Relaxed structures: P-4m2 CdZnTe2(100) [zincblende (110)] on R-3m Sb2Te3(0001)

6 cells of CdZnTe2(100) on 10 of Sb2Te3(0001), with [011] along [10-10]; the film is strained by −1.7% and −4.8% in the plane and +3.3% along its normal. The learned potential PET-MAD placed the film on the substrate, for up to three pairs of terminations. DFT then relaxed up to 6 Å on each side of the interface, with the rest of the substrate held and the rest of the film rigid, and the same atoms of each slab alone.

The strained slab of P-4m2 CdZnTe2(100) [zincblende (110)] alone (30 Cd, 60 Te and 30 Zn atoms), relaxed in r2SCAN+rVV10:
120
Lattice="0 7.4168 0 -21.4103 0 0 0 0 34.56" pbc="T T F"
Te -16.338 1.592 6.748
Te -5.633 1.592 6.749
Te -19.907 4.065 6.748
Te -9.2 4.066 6.748
Te -12.77 6.537 6.749
Te -2.063 6.537 6.75
Cd -13.714 1.573 7.499
Cd -3.009 1.573 7.5
Cd -17.284 4.045 7.5
Cd -6.577 4.045 7.499
Cd -20.849 6.516 7.502
Cd -10.146 6.518 7.499
Zn -16.95 0.732 9.139
Zn -6.245 0.732 9.139
Zn -20.519 3.204 9.139
Zn -9.813 3.204 9.14
Zn -13.382 5.676 9.139
Zn -2.676 5.676 9.14
Te -19.584 0.757 9.265
Te -8.879 0.757 9.264
Te -12.448 3.23 9.264
Te -1.742 3.229 9.264
Te -16.017 5.702 9.264
Te -5.311 5.702 9.264
Te -16.194 1.784 11.48
Te -5.488 1.784 11.481
Cd -13.423 1.966 11.544
Cd -2.718 1.965 11.544
Te -19.762 4.256 11.48
Te -9.057 4.257 11.481
Cd -16.992 4.438 11.544
Cd -6.287 4.438 11.544
Te -12.626 6.729 11.481
Te -1.92 6.729 11.481
Cd -20.561 6.91 11.544
Cd -9.855 6.91 11.544
Zn -16.954 0.719 13.789
Zn -6.249 0.719 13.789
Te -19.573 0.764 13.791
Te -8.868 0.764 13.791
Zn -20.522 3.192 13.789
Te -12.436 3.236 13.791
Zn -9.817 3.192 13.789
Te -1.731 3.236 13.791
Te -16.004 5.709 13.791
Zn -13.386 5.664 13.789
Te -5.299 5.709 13.791
Zn -2.68 5.664 13.789
Te -16.165 1.799 16.079
Te -5.46 1.799 16.079
Cd -13.396 1.977 16.081
Cd -2.691 1.977 16.081
Te -19.734 4.272 16.079
Te -9.029 4.272 16.079
Cd -16.965 4.449 16.081
Cd -6.26 4.449 16.081
Te -12.597 6.744 16.079
Te -1.892 6.744 16.079
Cd -20.533 6.922 16.081
Cd -9.828 6.922 16.081
Zn -16.954 0.719 18.368
Zn -6.249 0.719 18.368
Te -19.573 0.764 18.37
Te -8.868 0.764 18.37
Zn -20.522 3.192 18.368
Te -12.436 3.236 18.37
Zn -9.817 3.192 18.368
Te -1.731 3.236 18.37
Te -16.004 5.709 18.37
Zn -13.386 5.664 18.368
Te -5.299 5.709 18.37
Zn -2.68 5.664 18.368
Te -16.165 1.799 20.658
Te -5.46 1.799 20.658
Cd -13.396 1.977 20.659
Cd -2.691 1.977 20.659
Te -19.734 4.272 20.658
Te -9.029 4.272 20.658
Cd -16.965 4.449 20.659
Cd -6.26 4.449 20.659
Te -12.597 6.744 20.658
Te -1.892 6.744 20.658
Cd -20.533 6.922 20.659
Cd -9.828 6.922 20.659
Zn -16.954 0.719 22.946
Zn -6.249 0.719 22.946
Te -19.573 0.764 22.948
Te -8.868 0.764 22.948
Zn -20.522 3.192 22.946
Te -12.436 3.236 22.948
Zn -9.817 3.192 22.946
Te -1.731 3.236 22.948
Te -16.004 5.709 22.948
Zn -13.386 5.664 22.946
Te -5.299 5.709 22.948
Zn -2.68 5.664 22.946
Te -16.12 1.865 25.149
Te -5.415 1.865 25.149
Te -19.689 4.338 25.149
Te -8.983 4.338 25.149
Te -12.552 6.81 25.149
Te -1.847 6.81 25.149
Cd -13.325 2.074 25.371
Cd -2.62 2.074 25.371
Cd -16.893 4.546 25.371
Cd -6.188 4.546 25.371
Cd -20.462 7.019 25.371
Cd -9.757 7.019 25.371
Zn -17.204 0.394 26.968
Zn -6.499 0.394 26.968
Zn -20.773 2.866 26.968
Zn -10.068 2.866 26.968
Zn -13.636 5.338 26.968
Zn -2.931 5.338 26.968
Te -19.63 0.703 27.812
Te -8.925 0.703 27.812
Te -12.493 3.175 27.812
Te -1.788 3.175 27.812
Te -16.062 5.648 27.812
Te -5.357 5.648 27.812

The interface (30 Cd, 60 Sb, 150 Te and 30 Zn atoms), relaxed in r2SCAN+rVV10:
270
Lattice="0 7.4168 0 -21.4103 0 0 0 0 67.2" pbc="T T F"
Te -21.406 0 7.327
Te -17.124 0 7.327
Te -12.842 0 7.327
Te -8.559 0 7.327
Te -4.277 0 7.327
Te -19.265 3.709 7.327
Te -14.982 3.709 7.327
Te -10.7 3.709 7.327
Te -6.418 3.709 7.327
Te -2.136 3.709 7.327
Sb -19.265 1.239 9.018
Sb -14.983 1.239 9.018
Sb -10.701 1.239 9.018
Sb -6.419 1.239 9.018
Sb -2.137 1.239 9.018
Sb -21.406 4.948 9.018
Sb -17.124 4.948 9.018
Sb -12.842 4.948 9.018
Sb -8.56 4.948 9.018
Sb -4.278 4.948 9.018
Te -17.126 2.474 10.991
Te -12.844 2.474 10.991
Te -8.562 2.474 10.991
Te -4.28 2.474 10.991
Te 0.002 2.474 10.991
Te -19.267 6.183 10.991
Te -14.985 6.183 10.991
Te -10.703 6.183 10.991
Te -6.421 6.183 10.991
Te -2.139 6.183 10.991
Sb -17.128 0 12.958
Sb -12.846 0 12.958
Sb -8.564 0 12.958
Sb -4.282 0 12.958
Sb 0 0 12.958
Sb -19.269 3.708 12.958
Sb -14.987 3.708 12.958
Sb -10.705 3.708 12.958
Sb -6.423 3.708 12.958
Sb -2.141 3.708 12.958
Te -19.269 1.236 14.659
Te -14.987 1.236 14.659
Te -10.705 1.236 14.659
Te -6.423 1.236 14.659
Te -2.141 1.236 14.659
Te -17.128 4.944 14.659
Te -12.846 4.944 14.659
Te -8.564 4.944 14.659
Te -4.282 4.944 14.659
Te 0 4.944 14.659
Te -17.128 2.472 17.688
Te -12.846 2.472 17.688
Te -8.564 2.472 17.688
Te -4.282 2.472 17.688
Te 0 2.472 17.688
Te -19.269 6.181 17.688
Te -14.987 6.181 17.688
Te -10.705 6.181 17.688
Te -6.423 6.181 17.688
Te -2.141 6.181 17.688
Sb -17.128 0 19.389
Sb -12.846 0 19.389
Sb -8.564 0 19.389
Sb -4.282 0 19.389
Sb 0 0 19.389
Sb -19.269 3.708 19.389
Sb -14.987 3.708 19.389
Sb -10.705 3.708 19.389
Sb -6.423 3.708 19.389
Sb -2.141 3.708 19.389
Te -19.269 1.236 21.363
Te -14.987 1.236 21.363
Te -10.705 1.236 21.363
Te -6.423 1.236 21.363
Te -2.141 1.236 21.363
Te -17.128 4.944 21.363
Te -12.846 4.944 21.363
Te -8.564 4.944 21.363
Te -4.282 4.944 21.363
Te 0 4.944 21.363
Sb -17.128 2.472 23.337
Sb -12.846 2.472 23.337
Sb -8.564 2.472 23.337
Sb -4.282 2.472 23.337
Sb 0 2.472 23.337
Sb -19.269 6.181 23.337
Sb -14.987 6.181 23.337
Sb -10.705 6.181 23.337
Sb -6.423 6.181 23.337
Sb -2.141 6.181 23.337
Te -17.128 0 25.038
Te -12.846 0 25.038
Te -8.564 0 25.038
Te -4.282 0 25.038
Te 0 0 25.038
Te -19.269 3.708 25.038
Te -14.987 3.708 25.038
Te -10.705 3.708 25.038
Te -6.423 3.708 25.038
Te -2.141 3.708 25.038
Te -19.269 1.236 28.067
Te -14.987 1.236 28.067
Te -10.705 1.236 28.067
Te -6.423 1.236 28.067
Te -2.141 1.236 28.067
Te -17.128 4.944 28.067
Te -12.846 4.944 28.067
Te -8.564 4.944 28.067
Te -4.282 4.944 28.067
Te 0 4.944 28.067
Sb -17.128 2.472 29.768
Sb -12.846 2.472 29.768
Sb -8.564 2.472 29.768
Sb -4.282 2.472 29.768
Sb 0 2.472 29.768
Sb -19.269 6.181 29.768
Sb -14.987 6.181 29.768
Sb -10.705 6.181 29.768
Sb -6.423 6.181 29.768
Sb -2.141 6.181 29.768
Te -17.122 0.007 31.721
Te -12.848 0.021 31.736
Te -19.267 3.723 31.697
Te -14.984 3.705 31.723
Te -2.143 3.695 31.738
Te -0.003 7.399 31.694
Te -10.707 3.723 31.758
Te -6.433 3.704 31.753
Te -8.569 7.415 31.767
Te -4.288 7.409 31.75
Sb -19.286 1.258 33.65
Sb -15.005 1.235 33.718
Sb -10.715 1.245 33.731
Sb -6.43 1.218 33.745
Sb -2.125 1.213 33.711
Sb -4.276 4.934 33.712
Sb -0.009 4.934 33.691
Sb -17.125 4.958 33.675
Sb -12.872 4.958 33.719
Sb -8.575 4.931 33.765
Te -19.258 6.227 35.322
Te -4.22 2.435 35.385
Te -21.394 2.475 35.411
Te -17.197 2.47 35.355
Te -12.876 2.519 35.415
Te -2.121 6.134 35.41
Te -15.025 6.186 35.443
Te -10.743 6.187 35.41
Te -8.572 2.453 35.471
Te -6.396 6.167 35.452
Te -12.503 0.631 38.799
Te -1.806 0.698 38.797
Te -16.018 3.154 38.844
Te -5.389 3.16 38.843
Te -8.919 5.595 38.796
Te -19.672 5.538 38.881
Zn -20.8 0.322 39.642
Zn -10.074 0.331 39.625
Zn -13.597 2.807 39.666
Zn -2.953 2.849 39.65
Zn -17.218 5.289 39.66
Zn -6.512 5.327 39.669
Cd -16.924 1.993 41.225
Cd -6.247 2.015 41.244
Cd -9.77 4.466 41.214
Cd -13.352 6.925 41.219
Cd -2.654 6.964 41.208
Cd -20.514 4.432 41.296
Te -19.71 1.768 41.484
Te -9.027 1.784 41.484
Te -12.552 4.265 41.508
Te -1.892 4.289 41.503
Te -16.14 6.743 41.493
Te -5.437 6.771 41.504
Te -12.456 0.697 43.635
Te -1.75 0.71 43.632
Te -16.019 3.173 43.636
Te -5.322 3.188 43.644
Te -8.882 5.646 43.633
Zn -20.534 0.664 43.741
Zn -9.832 0.664 43.742
Zn -13.395 3.132 43.745
Zn -2.701 3.143 43.744
Zn -16.954 5.61 43.74
Zn -6.261 5.622 43.741
Te -19.578 5.651 43.658
Te -19.724 1.779 45.972
Te -9.019 1.779 45.972
Cd -16.955 1.957 45.973
Cd -6.25 1.957 45.973
Te -12.587 4.252 45.972
Te -1.882 4.252 45.972
Cd -20.523 4.429 45.973
Cd -9.818 4.429 45.973
Te -16.156 6.724 45.972
Te -5.45 6.724 45.972
Cd -13.387 6.902 45.973
Cd -2.681 6.902 45.973
Zn -20.513 0.699 48.261
Te -12.426 0.744 48.263
Zn -9.807 0.699 48.261
Te -1.721 0.744 48.263
Te -15.995 3.216 48.263
Zn -13.376 3.171 48.261
Te -5.289 3.216 48.263
Zn -2.671 3.171 48.261
Zn -16.944 5.644 48.261
Zn -6.239 5.644 48.261
Te -19.563 5.689 48.263
Te -8.858 5.689 48.263
Te -19.724 1.779 50.551
Te -9.019 1.779 50.551
Cd -16.955 1.957 50.552
Cd -6.25 1.957 50.552
Te -12.587 4.252 50.551
Te -1.882 4.252 50.551
Cd -20.523 4.429 50.552
Cd -9.818 4.429 50.552
Te -16.156 6.724 50.551
Te -5.45 6.724 50.551
Cd -13.387 6.902 50.552
Cd -2.681 6.902 50.552
Zn -20.513 0.699 52.839
Te -12.426 0.744 52.841
Zn -9.807 0.699 52.839
Te -1.721 0.744 52.841
Te -15.995 3.216 52.841
Zn -13.376 3.171 52.839
Te -5.289 3.216 52.841
Zn -2.671 3.171 52.839
Zn -16.944 5.644 52.839
Zn -6.239 5.644 52.839
Te -19.563 5.689 52.841
Te -8.858 5.689 52.841
Te -19.724 1.779 55.129
Te -9.019 1.779 55.129
Cd -16.955 1.957 55.13
Cd -6.25 1.957 55.13
Te -12.587 4.252 55.129
Te -1.882 4.252 55.129
Cd -20.523 4.429 55.13
Cd -9.818 4.429 55.13
Te -16.156 6.724 55.129
Te -5.45 6.724 55.129
Cd -13.387 6.902 55.13
Cd -2.681 6.902 55.13
Te -12.401 0.765 57.381
Te -1.696 0.765 57.381
Te -15.969 3.237 57.381
Te -5.264 3.237 57.381
Te -19.538 5.71 57.381
Te -8.833 5.71 57.381
Zn -20.47 0.742 57.475
Zn -9.764 0.742 57.475
Zn -13.333 3.214 57.475
Zn -2.628 3.214 57.475
Zn -16.901 5.686 57.475
Zn -6.196 5.686 57.475
Cd -17.238 1.578 59.142
Cd -6.533 1.578 59.142
Cd -20.807 4.05 59.142
Cd -10.102 4.05 59.142
Cd -13.67 6.522 59.142
Cd -2.965 6.522 59.142
Te -19.865 1.593 59.873
Te -9.16 1.593 59.873
Te -12.728 4.065 59.873
Te -2.023 4.065 59.873
Te -16.296 6.537 59.873
Te -5.591 6.537 59.873

The strained slab of P-4m2 CdZnTe2(100) [zincblende (110)] alone (30 Cd, 60 Te and 30 Zn atoms), relaxed in r2SCAN+rVV10:
120
Lattice="0 7.4168 0 -21.4103 0 0 0 0 34.56" pbc="T T F"
Te -12.505 0.656 6.747
Te -1.8 0.656 6.748
Te -16.073 3.128 6.748
Te -5.368 3.129 6.747
Te -19.642 5.601 6.747
Te -8.937 5.603 6.75
Zn -20.791 0.337 7.615
Zn -10.085 0.338 7.614
Zn -13.654 2.809 7.615
Zn -2.949 2.81 7.615
Zn -17.223 5.282 7.615
Zn -6.517 5.282 7.615
Cd -16.93 1.996 9.159
Cd -6.225 1.995 9.159
Cd -20.499 4.468 9.159
Cd -9.793 4.467 9.16
Cd -13.361 6.94 9.159
Cd -2.657 6.94 9.159
Te -19.715 1.8 9.446
Te -9.01 1.8 9.446
Te -12.578 4.273 9.446
Te -1.873 4.272 9.446
Te -16.146 6.745 9.446
Te -5.442 6.744 9.446
Te -12.456 0.702 11.578
Te -1.75 0.702 11.578
Te -16.024 3.175 11.578
Te -5.319 3.175 11.578
Te -19.593 5.647 11.578
Te -8.887 5.647 11.579
Zn -20.537 0.665 11.684
Zn -9.832 0.665 11.685
Zn -13.4 3.137 11.685
Zn -2.695 3.137 11.685
Zn -16.968 5.61 11.685
Zn -6.263 5.609 11.685
Te -19.724 1.779 13.913
Te -9.019 1.779 13.913
Cd -16.955 1.957 13.914
Cd -6.25 1.957 13.914
Te -12.587 4.252 13.913
Te -1.882 4.252 13.913
Cd -20.523 4.429 13.914
Cd -9.818 4.429 13.914
Te -16.156 6.724 13.913
Te -5.45 6.724 13.913
Cd -13.387 6.902 13.914
Cd -2.681 6.902 13.914
Zn -20.513 0.699 16.201
Te -12.426 0.744 16.203
Zn -9.807 0.699 16.201
Te -1.721 0.744 16.203
Te -15.995 3.216 16.203
Zn -13.376 3.171 16.201
Te -5.289 3.216 16.203
Zn -2.671 3.171 16.201
Zn -16.944 5.644 16.201
Zn -6.239 5.644 16.201
Te -19.563 5.689 16.203
Te -8.858 5.689 16.203
Te -19.724 1.779 18.491
Te -9.019 1.779 18.491
Cd -16.955 1.957 18.492
Cd -6.25 1.957 18.492
Te -12.587 4.252 18.491
Te -1.882 4.252 18.491
Cd -20.523 4.429 18.492
Cd -9.818 4.429 18.492
Te -16.156 6.724 18.491
Te -5.45 6.724 18.491
Cd -13.387 6.902 18.492
Cd -2.681 6.902 18.492
Zn -20.513 0.699 20.779
Te -12.426 0.744 20.781
Zn -9.807 0.699 20.779
Te -1.721 0.744 20.781
Te -15.995 3.216 20.781
Zn -13.376 3.171 20.779
Te -5.289 3.216 20.781
Zn -2.671 3.171 20.779
Zn -16.944 5.644 20.779
Zn -6.239 5.644 20.779
Te -19.563 5.689 20.781
Te -8.858 5.689 20.781
Te -19.724 1.779 23.069
Te -9.019 1.779 23.069
Cd -16.955 1.957 23.07
Cd -6.25 1.957 23.07
Te -12.587 4.252 23.069
Te -1.882 4.252 23.069
Cd -20.523 4.429 23.07
Cd -9.818 4.429 23.07
Te -16.156 6.724 23.069
Te -5.45 6.724 23.069
Cd -13.387 6.902 23.07
Cd -2.681 6.902 23.07
Te -12.401 0.765 25.321
Te -1.696 0.765 25.321
Te -15.969 3.237 25.321
Te -5.264 3.237 25.321
Te -19.538 5.71 25.321
Te -8.833 5.71 25.321
Zn -20.47 0.742 25.415
Zn -9.764 0.742 25.415
Zn -13.333 3.214 25.415
Zn -2.628 3.214 25.415
Zn -16.901 5.686 25.415
Zn -6.196 5.686 25.415
Cd -17.238 1.578 27.083
Cd -6.533 1.578 27.083
Cd -20.807 4.05 27.083
Cd -10.102 4.05 27.083
Cd -13.67 6.522 27.083
Cd -2.965 6.522 27.083
Te -19.865 1.593 27.813
Te -9.16 1.593 27.813
Te -12.728 4.065 27.813
Te -2.023 4.065 27.813
Te -16.296 6.537 27.813
Te -5.591 6.537 27.813
